Relaxed surfaces of IrCo7 (P-6m2)

Miller indices refer to the conventional cell with roughly a = 5.1 Å, c = 4.1 Å. A slab's termination, or an adsorbate's site, needn't be the most stable one. Unless it was free, the lattice is the bulk crystal's, which may come from another functional.

A (0001) slab (21 Co and 3 Ir atoms, net moment 41.4 μB), relaxed in r2SCAN with the first 8 atoms held:
24
Lattice="5.0488 0 0 -2.5244 4.3724 0 0 0 24.4973" pbc="T T F"
Ir 0 0 11.231
Co 2.524 0.001 11.231
Co 1.263 2.186 11.231
Co 3.786 2.186 11.231
Co 0 1.497 13.266
Co 2.524 1.457 13.266
Co -1.228 3.624 13.266
Co 1.228 3.624 13.266
Ir 0 0 7.122
Co 2.524 0.001 7.189
Co 1.263 2.185 7.189
Co 3.785 2.185 7.189
Co 0 1.491 9.126
Co 2.524 1.457 9.138
Co -1.233 3.627 9.126
Co 1.233 3.627 9.126
Ir 0 0 15.348
Co -1.262 2.186 15.373
Co 1.262 2.186 15.373
Co 0 4.372 15.373
Co 0 1.485 17.332
Co 2.524 1.457 17.289
Co -1.239 3.63 17.332
Co 1.239 3.63 17.332

A (10-10) slab (21 Co and 3 Ir atoms, net moment 40.8 μB), relaxed in r2SCAN with the first 8 atoms held:
24
Lattice="4.0709 0 0 0 5.0488 0 0 0 25.999" pbc="T T F"
Co 0 1.263 11.532
Co 0 3.786 11.532
Co 2.035 0 12.222
Co 2.035 2.524 12.261
Ir 0 0 13.718
Co 0 2.524 13.718
Co 2.035 1.296 14.467
Co 2.035 3.753 14.467
Co 0 1.224 7.219
Co 0 3.825 7.219
Co 2.035 2.524 7.833
Co 2.035 0 7.908
Co 0 0 9.335
Ir 0 2.524 9.331
Co 2.035 1.231 10.091
Co 2.035 3.818 10.091
Co 0 1.283 15.93
Co 0 3.766 15.93
Co 2.035 0 16.623
Co 2.035 2.524 16.584
Co 0 0 18.035
Ir 0 2.524 18.173
Co 2.035 1.218 18.69
Co 2.035 3.831 18.69

A (20-21) slab (42 Co and 6 Ir atoms, net moment 83.1 μB), relaxed in r2SCAN with the first 16 atoms held:
48
Lattice="5.0488 0 0 2.5244 9.2416 0 0 0 24.3059" pbc="T T F"
Co 2.524 7.606 11.012
Co 5.049 7.587 11.047
Co 1.228 2.957 11.064
Co 3.82 2.957 11.064
Co 1.263 0.483 11.368
Co 3.786 0.483 11.368
Ir 2.524 5.104 11.368
Co 5.049 5.105 11.367
Co 5.049 1.95 12.938
Co 2.524 1.932 12.973
Co 3.82 6.543 12.99
Co 6.277 6.543 12.99
Co 1.263 4.07 13.294
Co 3.786 4.07 13.294
Ir 2.524 8.691 13.294
Co 5.049 8.691 13.293
Co 3.405 0.475 7.208
Co 0.836 0.441 7.298
Co 3.497 5.117 7.275
Co 6.044 5.08 7.282
Co 1.497 2.764 7.407
Ir 4.953 7.35 7.429
Co 4.059 2.761 7.475
Co 2.447 7.352 7.508
Co 2.531 4.046 9.106
Co 5.078 4.016 9.169
Co 6.354 8.591 9.211
Ir 2.517 1.531 9.339
Co 5.038 1.518 9.349
Co 3.771 8.562 9.263
Co 3.802 6.169 9.39
Co 6.304 6.201 9.377
Co 1.309 0.878 14.939
Co 3.742 0.872 14.929
Co 2.53 5.522 14.924
Co 5.05 5.541 14.852
Co 2.504 3.049 15.162
Ir 5.03 3.039 15.24
Co 3.831 7.648 15.231
Co 6.299 7.651 15.232
Co 2.511 9.091 16.747
Co 1.396 4.421 16.824
Co 3.748 4.459 16.814
Co 5.043 9.022 16.834
Co 1.132 1.971 17.134
Co 3.535 2.022 17.078
Ir 5.102 6.519 17.137
Co 2.569 6.727 17.101

A (30-31) slab (56 Co and 8 Ir atoms, net moment 110.3 μB), relaxed in r2SCAN with the first 24 atoms held:
64
Lattice="5.0488 0 0 2.5244 12.9719 0 0 0 24.6666" pbc="T T F"
Co 1.228 4.023 10.646
Co 3.82 4.023 10.646
Ir 2.524 6.192 10.627
Co 5.049 6.192 10.627
Co 1.263 1.622 11.314
Co 3.786 1.622 11.314
Co 2.524 12.445 11.277
Co 5.049 12.432 11.313
Co 3.82 7.856 12.018
Co 6.277 7.856 12.018
Ir 2.524 10.024 11.999
Co 5.049 10.024 11.999
Co 5.049 3.306 12.649
Co 2.524 3.293 12.686
Co 1.263 5.455 12.686
Co 3.786 5.455 12.686
Co 2.524 0.885 13.371
Ir 5.049 0.885 13.372
Co 3.82 11.688 13.39
Co 6.277 11.688 13.39
Co 5.049 7.139 14.021
Co 2.524 7.125 14.058
Co 3.786 9.287 14.058
Co 6.312 9.287 14.058
Co 2.524 0.874 7.244
Co 5.049 1.043 7.326
Co 1.236 3.106 7.257
Co 3.813 3.106 7.257
Ir 5.049 11.457 7.817
Co 2.524 11.597 7.845
Co 3.759 9.288 7.983
Co 6.339 9.288 7.983
Co 2.524 4.806 8.531
Co 5.049 4.75 8.578
Co 3.838 6.971 8.57
Co 6.26 6.971 8.57
Ir 2.524 2.37 9.234
Co 1.233 0.156 9.28
Co 3.816 0.156 9.28
Co 5.049 2.377 9.273
Co 2.524 8.584 9.924
Co 3.788 10.769 9.897
Co 6.309 10.769 9.897
Co 5.049 8.58 9.953
Co 2.524 4.733 14.71
Co 1.3 2.553 14.762
Co 3.749 2.553 14.762
Ir 5.049 4.733 14.767
Co 1.293 0.165 15.432
Co 3.755 0.165 15.432
Co 2.524 10.975 15.431
Co 5.049 10.979 15.4
Co 1.337 6.364 16.114
Co 3.712 6.364 16.114
Co 2.524 8.558 16.076
Ir 5.049 8.499 16.172
Co 5.049 1.787 16.735
Co 2.524 1.799 16.77
Co 1.321 3.98 16.764
Co 3.728 3.98 16.764
Co 3.745 10.263 17.358
Co 6.352 10.263 17.358
Co 2.524 12.446 17.381
Ir 5.049 12.374 17.497
